Relaxed structures from a DFT study of Zn on In's site in InGaZnO4 (P2/m); Ga and Zn ordered in rows, on the In site with 6 O at a mean 2.19 Å

They can include metastable forms, forms that only their symmetry keeps from distorting, and reference structures, such as a clean host or a free molecule. Many lattices were held, and may come from another functional. Learned potentials proposed many of the starting structures, and made any amorphous part.

A supercell with the defect (24 Ga, 23 In, 96 O and 25 Zn atoms, net moment 1 μB), relaxed in HSE06:
168
Lattice="-6.6269 -7.6318 8.5523 -6.6422 7.5823 -8.6074 -3.3892 -9.5682 -8.6349" pbc="T T T"
O -9.966 -1.956 -14.966
Ga -8.347 -2.908 -14.741
O -13.349 -5.801 -12.822
O -6.714 -5.77 -12.795
O -8.361 -2.903 -12.794
O -10.003 -5.765 -12.691
O -11.658 -2.921 -12.699
O -8.304 2.694 -12.627
In -11.676 -4.83 -11.697
In -8.366 -4.814 -11.681
In -10.011 -1.935 -11.712
In -6.71 -1.927 -11.667
Zn -8.338 0.895 -11.664
O -11.701 -6.751 -10.704
O -6.73 -3.851 -10.673
O -8.374 -0.906 -10.706
O -8.368 -6.726 -10.568
O -10.008 -3.847 -10.569
Ga -13.355 -9.606 -8.657
Zn -11.688 -6.736 -8.72
Zn -5.054 -6.712 -8.683
Zn -6.694 -3.855 -8.686
Zn -8.332 -0.975 -8.708
Zn -9.95 1.826 -8.708
Ga -6.729 -9.594 -8.625
Ga -8.383 -6.734 -8.625
Ga -10.019 -3.872 -8.627
Ga -5.034 -1.003 -8.591
Ga -6.66 1.859 -8.6
O -13.398 -7.729 -8.458
O -6.775 -7.71 -8.424
O -8.411 -4.85 -8.421
O -10.035 -1.983 -8.433
O -6.712 3.745 -8.367
O -9.984 -7.652 -8.319
O -11.619 -4.799 -8.318
O -4.983 -4.766 -8.297
O -6.645 -1.914 -8.311
O -8.255 0.937 -8.255
O -13.379 -9.6 -6.466
O -6.748 -9.602 -6.469
O -15.049 -6.782 -6.527
O -8.407 -6.743 -6.458
O -10.046 -3.887 -6.465
O -11.686 -1.045 -6.463
O -9.955 -9.548 -6.363
O -4.984 -6.667 -6.36
O -3.39 -3.881 -6.415
O -5.052 -1.029 -6.43
O -6.681 1.847 -6.407
O -8.36 4.69 -6.436
O -11.629 -6.702 -6.348
O -13.271 -3.86 -6.347
O -6.614 -3.817 -6.337
O -8.257 -0.966 -6.321
O -9.905 1.886 -6.325
O -4.915 4.78 -6.3
Ga -8.345 -10.526 -6.164
Ga -10.005 -7.666 -6.154
Ga -11.643 -4.816 -6.153
Zn -11.675 -10.537 -6.1
Zn -5.042 -10.522 -6.075
Zn -13.354 -7.669 -6.072
Zn -6.697 -7.664 -6.077
Ga -3.375 -7.653 -6.126
Zn -8.337 -4.806 -6.068
Ga -5.001 -4.791 -6.136
Zn -9.974 -1.952 -6.064
Ga -6.653 -1.938 -6.121
Ga -8.282 0.923 -6.133
Zn -3.341 -1.939 -6.04
Zn -4.981 0.918 -6.043
Zn -6.639 3.786 -6.045
O -8.359 -10.529 -4.224
O -10.027 -7.665 -4.212
O -3.402 -7.67 -4.223
O -11.638 -4.818 -4.215
O -4.999 -4.804 -4.189
O -13.296 -1.997 -4.212
O -6.65 -1.95 -4.18
O -8.303 0.912 -4.186
O -10.004 -13.38 -4.111
O -11.665 -10.504 -4.112
O -6.669 -7.651 -4.092
O -13.389 -7.607 -4.074
O -8.299 -4.793 -4.082
O -9.949 -1.942 -4.08
O -3.305 -1.942 -4.053
O -11.604 0.909 -4.078
O -4.957 0.928 -4.054
In -11.68 -12.433 -3.12
In -8.359 -12.433 -3.101
In -10.01 -9.57 -3.108
In -6.688 -9.567 -3.095
In -11.676 -6.707 -3.069
In -8.331 -6.713 -3.087
In -4.986 -6.719 -3.108
In -13.293 -3.908 -3.069
In -9.974 -3.859 -3.08
In -6.652 -3.856 -3.067
In -3.325 -3.865 -3.059
In -11.628 -1.013 -3.084
In -8.304 -0.993 -3.073
In -4.982 -0.992 -3.054
In -9.957 1.862 -3.073
In -6.636 1.875 -3.069
In -1.669 -0.979 -3.046
In -3.323 1.887 -3.046
O -11.706 -14.353 -2.12
O -6.714 -11.483 -2.095
O -8.364 -8.632 -2.092
O -9.994 -5.776 -2.083
O -3.273 -5.818 -2.1
O -11.646 -2.922 -2.082
O -4.998 -2.921 -2.062
O -6.659 -0.046 -2.063
O -8.359 -14.338 -1.988
O -10.012 -11.476 -1.994
O -11.663 -8.622 -1.986
O -5.025 -8.608 -1.96
O -13.259 -5.756 -1.951
O -6.634 -5.761 -1.964
O -8.303 -2.897 -1.951
O -9.956 -0.043 -1.96
O -1.674 -2.891 -1.933
O -3.321 -0.024 -1.933
Ga -10.009 -11.488 -0.054
Zn -6.688 -11.473 -0.111
Zn -8.325 -8.619 -0.106
Zn -9.965 -5.762 -0.098
Zn -11.62 -2.903 -0.099
Zn -4.987 -2.889 -0.075
Zn -6.643 -0.021 -0.078
Ga -8.379 -14.349 -0.041
Ga -5.02 -8.61 -0.022
Ga -6.657 -5.759 -0.021
Ga -8.317 -2.9 -0.011
Ga -1.688 -2.886 0.015
O -8.405 -12.46 0.147
O -9.981 -15.273 0.233
O -10.048 -9.609 0.164
O -11.678 -6.758 0.187
O -5.033 -6.723 0.173
O -6.707 -3.878 0.188
O -8.361 -1.015 0.198
O -1.731 -1.005 0.208
O -6.617 -9.539 0.291
O -8.255 -6.682 0.283
O -9.914 -3.824 0.294
O -3.283 -3.826 0.291
O -11.555 -0.965 0.289
O -4.94 -0.95 0.307
O -6.677 -5.774 2.143
O -8.252 -8.574 2.247
O -8.333 -2.908 2.152
O -9.887 -5.715 2.25
O -4.912 -2.842 2.262
Zn -8.329 -12.452 2.534
Ga -6.644 -9.554 2.453
Ga -8.279 -6.691 2.451
Zn -4.974 -6.69 2.546
Ga -9.933 -3.831 2.45
Zn -6.63 -3.836 2.539
Ga -3.307 -3.82 2.482
O -8.294 -6.699 4.393
In -6.636 -5.732 5.531
O -6.659 -7.66 6.517
Zn -6.634 -7.643 8.506
